Relaxed structures from a DFT study of an adlayer of C6H6 on Ru(10-15)

They can include metastable forms and reference structures, such as a clean host or a free molecule. Learned potentials proposed many of the starting structures, and made any amorphous part.

A slab (C36H36Ru100), relaxed in rev-vdW-DF2 with the first 50 atoms held:
172
Lattice="14.2115 0 0 -6.4626 11.9131 0 0 0 25" pbc="T T F"
Ru 7.378 0.919 6
Ru 6.086 3.301 6
Ru 4.793 5.684 6
Ru 3.501 8.067 6
Ru 2.208 10.449 6
Ru 0.273 0.148 6.134
Ru -1.02 2.53 6.134
Ru -2.312 4.913 6.134
Ru -3.605 7.296 6.134
Ru -4.897 9.678 6.134
Ru 4.793 1.058 6.803
Ru 3.501 3.441 6.803
Ru 2.208 5.824 6.803
Ru 0.916 8.206 6.803
Ru -0.377 10.589 6.803
Ru 11.899 0.287 6.937
Ru 10.607 2.67 6.937
Ru 9.314 5.053 6.937
Ru 8.022 7.435 6.937
Ru 6.729 9.818 6.937
Ru 2.208 1.198 7.607
Ru 0.916 3.581 7.607
Ru -0.377 5.963 7.607
Ru -1.669 8.346 7.607
Ru -2.962 10.729 7.607
Ru 9.314 0.427 7.741
Ru 8.022 2.81 7.741
Ru 6.729 5.192 7.741
Ru 5.437 7.575 7.741
Ru 4.144 9.957 7.741
Ru -0.377 1.338 8.411
Ru -1.669 3.72 8.411
Ru -2.962 6.103 8.411
Ru -4.254 8.485 8.411
Ru -5.547 10.868 8.411
Ru 6.729 0.567 8.544
Ru 5.437 2.949 8.544
Ru 4.144 5.332 8.544
Ru 2.852 7.714 8.544
Ru 1.559 10.097 8.544
Ru 11.25 1.477 9.214
Ru 9.957 3.86 9.214
Ru 8.665 6.242 9.214
Ru 7.372 8.625 9.214
Ru 6.08 11.008 9.214
Ru 4.144 0.706 9.348
Ru 2.852 3.089 9.348
Ru 1.559 5.471 9.348
Ru 0.267 7.854 9.348
Ru -1.026 10.237 9.348
Ru 8.687 1.616 9.997
Ru 7.382 4.018 10.009
Ru 6.103 6.397 10.007
Ru 4.804 8.77 10.024
Ru 3.504 11.164 10.024
Ru 1.567 0.846 10.118
Ru 0.27 3.238 10.131
Ru -1.019 5.61 10.138
Ru -2.308 7.995 10.123
Ru -3.606 10.379 10.121
Ru 6.075 1.756 10.781
Ru 4.771 4.135 10.767
Ru 3.464 6.528 10.773
Ru 2.197 8.899 10.819
Ru 0.909 11.281 10.775
Ru 13.172 0.999 10.931
Ru 8.008 10.49 10.903
Ru 11.873 3.349 10.962
Ru 10.582 5.745 10.964
Ru 9.281 8.117 10.968
Ru 3.49 1.893 11.6
Ru 2.176 4.271 11.615
Ru -0.401 9.037 11.64
Ru -1.701 11.424 11.626
Ru 9.301 3.505 11.713
Ru 0.892 6.664 11.652
Ru 5.436 10.664 11.717
Ru 6.662 8.267 11.823
Ru 10.568 1.069 11.85
Ru 7.982 5.868 11.855
Ru -0.404 4.41 12.33
Ru -2.99 9.208 12.314
Ru 0.914 2.059 12.394
Ru 6.642 3.594 12.447
Ru 5.346 5.975 12.428
Ru -1.705 6.785 12.388
Ru -4.312 11.566 12.368
Ru 7.957 1.3 12.487
Ru 4.104 8.411 12.453
Ru 2.811 10.764 12.48
Ru 10.034 7.022 13.143
Ru 8.711 9.362 13.125
Ru 7.351 11.673 13.108
Ru 5.43 1.414 13.222
Ru 12.591 2.115 13.229
Ru 4.176 3.785 13.219
Ru 11.217 4.502 13.158
Ru 0.26 10.95 13.215
Ru 2.823 6.178 13.338
Ru 1.585 8.604 13.36
H -0.973 7.103 14.046
C 6.197 7.954 14.003
C 10.021 0.575 14.084
C 7.635 5.915 14.112
C 6.27 6.486 14.221
H 5.212 8.405 14.291
C 8.705 1.129 14.448
C 2.052 1.883 14.358
H 2.981 2.489 14.425
C 8.563 2.553 14.356
H 7.655 4.869 14.436
H 3.662 11.405 14.357
C 2.231 0.442 14.478
C 9.76 3.424 14.496
C 11.166 1.337 14.641
C 0.825 2.535 14.632
C -1.983 7.002 14.645
C 7.272 8.753 14.619
H 3.226 0.077 14.765
H 7.658 2.961 14.821
H 0.85 3.616 14.797
C 8.718 6.692 14.751
H -2.165 9.164 14.759
C 10.993 2.752 14.862
H -1.597 4.902 15.008
C 8.475 8.095 15.022
C -5.381 11.622 14.957
H 8.048 0.561 15.121
C -0.347 1.795 15.066
H 9.53 4.311 15.093
H 5.717 6.081 15.085
C -0.165 0.342 15.217
H 6.956 9.649 15.161
C 3.276 7.101 15.315
C -2.405 8.215 15.257
C 2.685 8.431 15.307
H 11.712 0.797 15.416
C -2.13 5.792 15.377
H 3.361 9.287 15.387
H -5.194 10.629 15.372
H 9.338 6.171 15.493
H 4.347 7.038 15.491
C 2.471 5.962 15.611
H 11.551 3.182 15.697
C 1.325 8.593 15.7
H 9.088 8.553 15.8
H 6.871 11.714 15.847
H -0.934 2.282 15.856
H 2.946 5.016 15.882
C 1.116 6.167 16.003
H 0.955 9.581 15.986
C 0.586 7.441 16.093
H 4.985 4.157 16.173
H 4.728 1.688 16.319
H 0.518 5.312 16.328
H -0.402 7.577 16.525
C -2.959 8.207 16.535
C -2.733 5.793 16.64
C 5.62 2.169 16.729
C 5.762 3.557 16.655
H -3.225 9.152 17.015
H 7.007 5.262 17.118
C 6.896 4.177 17.183
H 11.371 4.858 17.196
C -3.142 6.995 17.221
C 6.616 1.4 17.335
H 6.504 0.315 17.397
C 7.896 3.404 17.779
C 7.756 2.017 17.855
H 8.789 3.886 18.183
H -3.569 6.998 18.225
H 8.54 1.414 18.318

A slab (C42H42Ru100), relaxed in rev-vdW-DF2 with the first 50 atoms held:
184
Lattice="14.2115 0 0 -6.4626 11.9131 0 0 0 25" pbc="T T F"
Ru 7.378 0.919 6
Ru 6.086 3.301 6
Ru 4.793 5.684 6
Ru 3.501 8.067 6
Ru 2.208 10.449 6
Ru 0.273 0.148 6.134
Ru -1.02 2.53 6.134
Ru -2.312 4.913 6.134
Ru -3.605 7.296 6.134
Ru -4.897 9.678 6.134
Ru 4.793 1.058 6.803
Ru 3.501 3.441 6.803
Ru 2.208 5.824 6.803
Ru 0.916 8.206 6.803
Ru -0.377 10.589 6.803
Ru 11.899 0.287 6.937
Ru 10.607 2.67 6.937
Ru 9.314 5.053 6.937
Ru 8.022 7.435 6.937
Ru 6.729 9.818 6.937
Ru 2.208 1.198 7.607
Ru 0.916 3.581 7.607
Ru -0.377 5.963 7.607
Ru -1.669 8.346 7.607
Ru -2.962 10.729 7.607
Ru 9.314 0.427 7.741
Ru 8.022 2.81 7.741
Ru 6.729 5.192 7.741
Ru 5.437 7.575 7.741
Ru 4.144 9.957 7.741
Ru -0.377 1.338 8.411
Ru -1.669 3.72 8.411
Ru -2.962 6.103 8.411
Ru -4.254 8.485 8.411
Ru -5.547 10.868 8.411
Ru 6.729 0.567 8.544
Ru 5.437 2.949 8.544
Ru 4.144 5.332 8.544
Ru 2.852 7.714 8.544
Ru 1.559 10.097 8.544
Ru 11.25 1.477 9.214
Ru 9.957 3.86 9.214
Ru 8.665 6.242 9.214
Ru 7.372 8.625 9.214
Ru 6.08 11.008 9.214
Ru 4.144 0.706 9.348
Ru 2.852 3.089 9.348
Ru 1.559 5.471 9.348
Ru 0.267 7.854 9.348
Ru -1.026 10.237 9.348
Ru 8.67 1.642 10.033
Ru 7.395 4.011 10.028
Ru 4.802 8.765 10.046
Ru 3.507 11.141 10.033
Ru 1.565 0.846 10.122
Ru 0.273 3.229 10.113
Ru -1.024 5.615 10.108
Ru 6.115 6.4 10.054
Ru -2.324 8.005 10.13
Ru -3.62 10.38 10.141
Ru 6.064 1.744 10.791
Ru 4.779 4.144 10.781
Ru 3.481 6.508 10.791
Ru 2.18 8.885 10.788
Ru 0.912 11.274 10.782
Ru 13.153 0.97 10.933
Ru 11.871 3.364 10.949
Ru 7.982 10.509 10.935
Ru 10.586 5.754 10.957
Ru 9.291 8.121 10.955
Ru 3.474 1.886 11.611
Ru 2.171 4.254 11.621
Ru 0.893 6.642 11.583
Ru -0.393 9.015 11.586
Ru -1.704 11.421 11.57
Ru 10.553 1.101 11.757
Ru 5.376 10.653 11.782
Ru 9.278 3.482 11.854
Ru 7.997 5.891 11.855
Ru 6.681 8.258 11.878
Ru 0.861 2.05 12.317
Ru -0.409 4.405 12.32
Ru -1.664 6.784 12.322
Ru -4.309 11.63 12.406
Ru 7.92 1.159 12.475
Ru 6.623 3.568 12.513
Ru 5.326 5.969 12.48
Ru 4.08 8.37 12.504
Ru -2.893 9.241 12.476
Ru 2.732 10.739 12.492
Ru 12.625 2.208 13.073
Ru 11.421 4.629 13.143
Ru 10.103 7.026 13.123
Ru 7.389 11.795 13.135
Ru 4.15 3.759 13.21
Ru 8.73 9.369 13.152
Ru 0.291 10.92 13.218
Ru 5.431 1.296 13.266
Ru 2.828 6.125 13.329
Ru 1.529 8.503 13.35
H 11.097 1.293 13.454
C 5.168 9.971 13.714
C 5.84 8.699 13.802
C 8.195 4.149 13.929
H 7.5 10.255 14.031
C 8.09 5.588 14.12
H 7.249 3.544 14.28
C 9.405 3.46 14.275
C 2.964 0.31 14.422
H 9.37 2.375 14.391
H 7.073 5.908 14.365
C -1.994 10.258 14.383
C -2.103 11.744 14.52
H 2.791 1.372 14.627
H -1.008 9.814 14.629
H 0.429 4.863 14.708
C -3.095 9.391 14.715
C -4.591 11.361 14.731
C 9.161 6.294 14.832
H -0.782 7.01 14.79
H 4.307 11.652 14.818
C 1.017 5.775 14.869
C 0.309 7.037 14.906
C 4.807 10.684 14.896
C 10.477 4.151 14.958
C -4.432 9.933 14.958
C 10.376 5.577 15.149
C 6.157 8.22 15.106
H -5.492 11.843 15.144
H 6.695 7.285 15.247
H -2.857 8.42 15.163
H 4.87 0.199 15.443
C 2.33 5.678 15.402
C 3.071 6.895 15.448
C 0.941 8.19 15.435
C 2.368 8.176 15.449
H 8.875 7.143 15.467
H 11.141 3.569 15.605
H 8.185 1.148 15.711
H 2.732 4.734 15.771
H 5.301 4.849 15.764
H -3.131 6.04 15.845
H 4.099 6.885 15.809
H 2.903 9.053 15.817
H -5.03 9.491 15.767
H 0.374 9.011 15.871
H -0.75 3.341 16.097
C 5.112 10.157 16.143
H 12.598 1.006 16.191
C 5.801 8.933 16.242
H 4.06 2.762 16.303
H 0.551 11.068 16.543
C 8.517 0.688 16.646
C 5.636 4.215 16.592
C -0.254 2.6 16.73
C 13.475 1.29 16.778
C 4.941 3.04 16.889
H 10.097 2.115 17.011
H 4.822 10.7 17.046
H 7.316 5.478 17.099
C 1.39 11.469 17.117
H 6.052 8.53 17.228
C 6.765 4.565 17.335
C 9.582 1.222 17.372
H 1.241 3.985 17.446
C 0.872 2.958 17.474
C -0.085 0.336 17.564
H 7.291 11.223 17.591
C 5.376 2.215 17.927
H 4.84 1.289 18.149
C 1.049 0.691 18.298
C 1.526 2.003 18.255
C 1.784 10.868 18.313
C 7.198 3.739 18.375
C 9.979 0.626 18.571
C 6.505 2.564 18.67
H 1.265 9.979 18.678
H 2.411 2.284 18.83
H 8.088 4.005 18.949
H -4.901 11.856 18.906
C 2.847 11.407 19.043
H 10.816 1.042 19.135
H 6.86 1.907 19.465
H 3.159 10.939 19.979

A slab (C42H42Ru100), relaxed in rev-vdW-DF2 with the first 50 atoms held:
184
Lattice="14.2115 0 0 -6.4626 11.9131 0 0 0 25" pbc="T T F"
Ru 7.378 0.919 6
Ru 6.086 3.301 6
Ru 4.793 5.684 6
Ru 3.501 8.067 6
Ru 2.208 10.449 6
Ru 0.273 0.148 6.134
Ru -1.02 2.53 6.134
Ru -2.312 4.913 6.134
Ru -3.605 7.296 6.134
Ru -4.897 9.678 6.134
Ru 4.793 1.058 6.803
Ru 3.501 3.441 6.803
Ru 2.208 5.824 6.803
Ru 0.916 8.206 6.803
Ru -0.377 10.589 6.803
Ru 11.899 0.287 6.937
Ru 10.607 2.67 6.937
Ru 9.314 5.053 6.937
Ru 8.022 7.435 6.937
Ru 6.729 9.818 6.937
Ru 2.208 1.198 7.607
Ru 0.916 3.581 7.607
Ru -0.377 5.963 7.607
Ru -1.669 8.346 7.607
Ru -2.962 10.729 7.607
Ru 9.314 0.427 7.741
Ru 8.022 2.81 7.741
Ru 6.729 5.192 7.741
Ru 5.437 7.575 7.741
Ru 4.144 9.957 7.741
Ru -0.377 1.338 8.411
Ru -1.669 3.72 8.411
Ru -2.962 6.103 8.411
Ru -4.254 8.485 8.411
Ru -5.547 10.868 8.411
Ru 6.729 0.567 8.544
Ru 5.437 2.949 8.544
Ru 4.144 5.332 8.544
Ru 2.852 7.714 8.544
Ru 1.559 10.097 8.544
Ru 11.25 1.477 9.214
Ru 9.957 3.86 9.214
Ru 8.665 6.242 9.214
Ru 7.372 8.625 9.214
Ru 6.08 11.008 9.214
Ru 4.144 0.706 9.348
Ru 2.852 3.089 9.348
Ru 1.559 5.471 9.348
Ru 0.267 7.854 9.348
Ru -1.026 10.237 9.348
Ru 8.671 1.64 10.025
Ru 7.391 4.014 10.021
Ru 6.107 6.386 10.032
Ru 4.79 8.761 10.033
Ru 3.493 11.145 10.018
Ru 1.563 0.845 10.129
Ru 0.272 3.224 10.126
Ru -1.021 5.609 10.122
Ru -2.312 8.002 10.121
Ru -3.601 10.377 10.117
Ru 6.069 1.74 10.773
Ru 4.769 4.143 10.769
Ru 3.489 6.525 10.788
Ru 2.199 8.902 10.768
Ru 0.909 11.276 10.786
Ru 13.171 0.989 10.938
Ru 9.305 8.122 10.932
Ru 7.995 10.524 10.925
Ru 11.882 3.362 10.979
Ru 10.578 5.744 10.954
Ru 3.46 1.884 11.624
Ru 2.16 4.257 11.646
Ru 0.878 6.644 11.592
Ru -0.388 9.025 11.645
Ru -1.68 11.43 11.599
Ru 10.575 1.1 11.707
Ru 5.409 10.65 11.709
Ru 9.296 3.487 11.822
Ru 6.69 8.285 11.773
Ru 7.986 5.902 11.864
Ru 0.875 2.015 12.342
Ru -0.401 4.418 12.335
Ru -1.669 6.78 12.322
Ru -2.94 9.185 12.391
Ru -4.264 11.566 12.362
Ru 7.98 1.185 12.468
Ru 6.601 3.569 12.511
Ru 5.345 6.016 12.464
Ru 4.093 8.392 12.482
Ru 2.748 10.784 12.48
Ru 10.077 7.032 13.122
Ru 8.625 9.322 13.07
Ru 7.34 11.688 13.143
Ru 12.632 2.192 13.152
Ru 4.144 3.79 13.197
Ru 11.388 4.649 13.151
Ru 5.437 1.411 13.273
Ru 2.844 6.13 13.31
Ru 1.568 8.549 13.305
Ru 0.266 10.948 13.284
C 8.024 4.381 13.93
C 9.244 3.662 14.224
C 7.936 5.804 14.168
H 7.065 3.789 14.289
H 9.134 2.589 14.419
H 6.932 6.21 14.366
C -3.606 10.425 14.437
C -3.588 11.866 14.443
C -2.387 9.651 14.517
H 4.995 11.242 14.606
H 1.97 0.442 14.807
C 4.116 0.655 14.792
C 9.03 6.492 14.85
C -1.127 10.353 14.836
C 12.272 0.013 14.862
C 10.32 4.333 14.935
H -4.528 9.942 14.851
C 11.939 1.407 15.028
H -2.483 8.66 14.975
H 10.881 1.673 15.08
H 0.516 5.377 15.052
C 1.295 6.142 15.112
C -1.142 11.795 15.052
C 10.231 5.758 15.157
C 0.878 7.533 15.184
C 3.228 8.159 15.207
C 3.622 6.769 15.301
H 4.013 8.92 15.277
H 3.953 1.533 15.43
C 2.621 5.757 15.449
H -0.18 7.732 15.364
C 1.866 8.546 15.43
C 7.031 11.407 15.385
C 12.962 2.286 15.51
H 4.668 6.535 15.501
H 8.776 7.371 15.454
H -0.479 9.796 15.522
H 7.104 10.332 15.562
H 10.89 3.743 15.656
H 6.016 0.279 15.798
H -1.485 3.321 15.755
H 2.865 4.752 15.796
H 5.252 3.469 15.925
H -3.271 6.2 15.86
H 1.629 9.508 15.886
C 0.167 0.381 16.078
C -0.058 1.741 16.077
H 6.35 8.13 16.249
H 1.789 11.843 16.254
H 6.703 5.395 16.539
H 0.652 2.417 16.56
H -5.439 11.879 16.614
C 9.028 0.333 16.911
H 8.194 2.329 16.919
C 5.642 3.556 16.947
H 3.612 10.362 17.103
H 8.515 8.95 17.176
C 9.004 1.684 17.266
C 6.462 4.636 17.285
C 6.453 8.309 17.325
C 3.594 11.421 17.37
H 4.704 1.735 17.641
H 4.426 7.712 17.78
C 7.666 8.768 17.841
C 5.341 2.583 17.903
C 10.019 2.209 18.068
C 11.074 0.033 18.168
C 5.373 8.083 18.179
H 9.996 3.265 18.346
C 11.057 1.386 18.512
H 5.422 11.3 18.512
C 6.977 4.747 18.577
H 7.605 5.602 18.839
H 11.859 1.801 19.127
C 5.862 2.691 19.193
C 7.799 9.006 19.211
C 6.68 3.772 19.53
C 5.504 8.323 19.548
H 8.747 9.368 19.613
H 5.634 1.927 19.939
C 6.716 8.785 20.064
H 4.657 8.149 20.213
H 7.087 3.853 20.54
H 6.816 8.976 21.134

A slab (C42H42Ru100), relaxed in rev-vdW-DF2 with the first 50 atoms held:
184
Lattice="14.2115 0 0 -6.4626 11.9131 0 0 0 25" pbc="T T F"
Ru 7.378 0.919 6
Ru 6.086 3.301 6
Ru 4.793 5.684 6
Ru 3.501 8.067 6
Ru 2.208 10.449 6
Ru 0.273 0.148 6.134
Ru -1.02 2.53 6.134
Ru -2.312 4.913 6.134
Ru -3.605 7.296 6.134
Ru -4.897 9.678 6.134
Ru 4.793 1.058 6.803
Ru 3.501 3.441 6.803
Ru 2.208 5.824 6.803
Ru 0.916 8.206 6.803
Ru -0.377 10.589 6.803
Ru 11.899 0.287 6.937
Ru 10.607 2.67 6.937
Ru 9.314 5.053 6.937
Ru 8.022 7.435 6.937
Ru 6.729 9.818 6.937
Ru 2.208 1.198 7.607
Ru 0.916 3.581 7.607
Ru -0.377 5.963 7.607
Ru -1.669 8.346 7.607
Ru -2.962 10.729 7.607
Ru 9.314 0.427 7.741
Ru 8.022 2.81 7.741
Ru 6.729 5.192 7.741
Ru 5.437 7.575 7.741
Ru 4.144 9.957 7.741
Ru -0.377 1.338 8.411
Ru -1.669 3.72 8.411
Ru -2.962 6.103 8.411
Ru -4.254 8.485 8.411
Ru -5.547 10.868 8.411
Ru 6.729 0.567 8.544
Ru 5.437 2.949 8.544
Ru 4.144 5.332 8.544
Ru 2.852 7.714 8.544
Ru 1.559 10.097 8.544
Ru 11.25 1.477 9.214
Ru 9.957 3.86 9.214
Ru 8.665 6.242 9.214
Ru 7.372 8.625 9.214
Ru 6.08 11.008 9.214
Ru 4.144 0.706 9.348
Ru 2.852 3.089 9.348
Ru 1.559 5.471 9.348
Ru 0.267 7.854 9.348
Ru -1.026 10.237 9.348
Ru 8.672 1.639 10.017
Ru 7.385 4.002 10.003
Ru 6.1 6.397 10.043
Ru 4.812 8.767 10.03
Ru 3.505 11.138 10.015
Ru 1.566 0.845 10.122
Ru 0.264 3.242 10.114
Ru -1.023 5.623 10.14
Ru -2.317 7.99 10.133
Ru -3.609 10.379 10.132
Ru 6.073 1.723 10.774
Ru 4.743 4.148 10.761
Ru 3.478 6.523 10.791
Ru 2.196 8.894 10.793
Ru 0.912 11.279 10.786
Ru 13.164 0.96 10.943
Ru 11.878 3.343 10.947
Ru 10.576 5.751 11.006
Ru 9.277 8.089 10.975
Ru 8.006 10.499 10.984
Ru 3.473 1.885 11.6
Ru 2.185 4.268 11.601
Ru 0.897 6.657 11.634
Ru -0.374 9.042 11.588
Ru -1.678 11.438 11.594
Ru 10.578 1.082 11.711
Ru 9.269 3.463 11.816
Ru 7.98 5.862 11.791
Ru 5.383 10.649 11.766
Ru 6.71 8.252 11.871
Ru 0.901 2.042 12.323
Ru -0.427 4.452 12.33
Ru -4.256 11.562 12.322
Ru -1.659 6.784 12.351
Ru -2.905 9.21 12.39
Ru 7.98 1.186 12.459
Ru 6.543 3.569 12.46
Ru 5.306 5.974 12.473
Ru 4.112 8.388 12.497
Ru 2.754 10.742 12.477
Ru 12.564 2.207 13.185
Ru 4.12 3.793 13.219
Ru 11.345 4.599 13.164
Ru 8.755 9.37 13.21
Ru 0.294 10.936 13.24
Ru 7.478 11.81 13.216
Ru 5.445 1.376 13.329
Ru 2.865 6.148 13.33
Ru 10.044 6.937 13.346
Ru 1.564 8.546 13.335
H 11.088 1.194 13.379
C 5.22 9.977 13.709
C 8.052 4.074 13.776
C 5.931 8.727 13.784
C 9.049 3.056 13.969
H 7.605 10.317 14.104
H 8.694 2.012 14.201
H 6.951 3.761 14.184
C 8.266 5.451 14.177
C -2.09 9.724 14.282
C 1.34 2.265 14.428
H 0.589 4.304 14.388
H 7.34 5.981 14.398
H -1.119 10.245 14.43
C -3.285 10.489 14.445
H 2.383 2.597 14.494
C 0.299 3.245 14.475
H -1.172 7.78 14.487
C -2.13 8.313 14.467
H -3.131 11.575 14.464
C 10.267 3.393 14.683
H 4.28 11.6 14.822
C 1.018 0.919 14.862
C 4.822 10.653 14.9
C 9.391 5.715 15.023
C -0.954 2.941 15.1
C -3.254 7.713 15.13
C 6.29 8.263 15.085
C -4.455 9.9 15.059
H 1.859 0.319 15.18
H 10.786 2.57 15.159
C 10.416 4.71 15.198
H 6.889 7.362 15.2
C -0.274 0.569 15.341
H 7.169 2.067 15.304
C 3.201 7.005 15.345
C -4.443 8.504 15.327
C 6.281 1.453 15.444
C 12.923 1.591 15.392
C 2.46 8.257 15.358
H 4.968 3.195 15.536
H -1.535 3.772 15.493
H 4.284 7.055 15.454
H 3.022 9.179 15.497
C 5.017 2.1 15.62
C 2.531 5.786 15.657
C 1.068 8.241 15.656
H -5.114 10.512 15.671
H -3.014 6.924 15.842
H 3.121 4.9 15.906
H 9.197 6.345 15.891
H 0.561 9.175 15.895
H 1.014 11.612 15.94
C 6.478 0.148 16.003
H 12.016 1.369 15.959
H 11.13 4.875 16.011
C 0.452 7.013 16.038
H 8.989 8.142 15.997
H 7.345 11.596 15.966
C 1.164 5.83 16.056
C 5.158 10.139 16.142
C 5.916 8.951 16.23
C 4.01 1.444 16.376
H 0.691 4.926 16.443
H -0.579 7.021 16.399
H 3.075 1.967 16.587
C -0.989 11.449 16.734
H 6.821 5.9 16.799
C 4.233 0.19 16.918
H 8.463 4.052 17.095
H 4.859 10.663 17.054
H 6.208 8.565 17.211
H -0.823 10.468 17.186
C 6.569 5.04 17.422
H -3.005 11.626 17.523
C 7.49 4.005 17.59
H 4.603 5.791 17.913
C 5.321 4.98 18.048
C 7.163 2.905 18.387
H 7.878 2.089 18.512
C 4.996 3.878 18.841
C 5.916 2.841 19.01
H 4.019 3.825 19.327
H 5.656 1.974 19.619
